Relaxed point defects in CaAgN (I4/mmm)

Each is one defect in a periodic cell, named by the atoms that it adds and removes. Nearby atoms may have rearranged, and its site needn't be the most stable one. Unless it was free, the lattice is the bulk crystal's, which may come from another functional.

One N vacancy (Ag20Ca20N19), relaxed in r2SCAN:
59
Lattice="-4.7312 -4.7312 -7.3939 4.7312 14.1935 2.4646 14.1935 4.7312 2.4646" pbc="T T T"
Ag -1.524 -1.522 -4.958
Ag 1.495 -1.517 -4.947
N 2.98 -0.013 -4.932
N 6.485 -0.002 -4.922
Ag -1.504 1.5 -4.935
Ag 1.504 1.504 -4.943
Ag 7.977 1.496 -4.927
Ca 4.744 1.641 -4.936
N 0.004 2.98 -4.935
Ca 1.641 4.745 -4.931
N 0.036 6.501 -4.933
Ca 3.079 0 -2.554
Ca 0.003 3.091 -2.468
Ca 9.463 3.084 -2.468
Ag 6.215 3.22 -2.461
N 1.751 4.731 -2.465
N 7.687 4.725 -2.468
N 11.207 4.724 -2.464
Ag 3.211 6.248 -2.491
Ag 6.218 6.235 -2.47
Ca 9.463 6.36 -2.462
N 4.704 7.737 -2.503
Ca 6.361 9.46 -2.464
Ca 12.569 9.461 -2.467
N 4.705 11.188 -2.507
Ca 9.477 12.551 -2.466
Ag 12.711 12.697 -2.462
N 4.701 1.721 -2.43
Ag 3.208 3.212 -2.442
Ca 3.079 9.462 -2.371
Ag 1.491 1.344 0
Ca 4.856 1.75 -0.004
N 9.463 2.971 0.005
Ca 1.641 4.717 0
Ca 7.838 4.733 0.003
Ca 11.108 4.731 -0.001
N 9.464 6.478 0.004
Ca 4.743 7.822 0.006
Ag 7.959 7.96 -0.004
Ag 10.964 7.963 -0.002
N 2.997 9.465 0.007
N 6.48 9.467 -0.01
N 12.436 9.475 -0.005
Ag 7.942 10.983 0.018
Ag 10.957 10.975 0.005
Ca 4.744 11.115 0.008
Ca 14.201 11.107 -0.004
N 9.436 12.47 0.038
Ca 11.099 14.193 -0.002
N 14.222 7.696 2.462
Ca 12.571 9.456 2.458
N 14.195 11.219 2.468
Ca 9.595 12.435 2.464
Ag 12.693 12.694 2.467
Ag 15.704 12.687 2.482
Ag 6.224 12.857 2.464
N 11.181 14.192 2.464
Ag 12.69 15.691 2.47
Ag 15.703 15.697 2.479
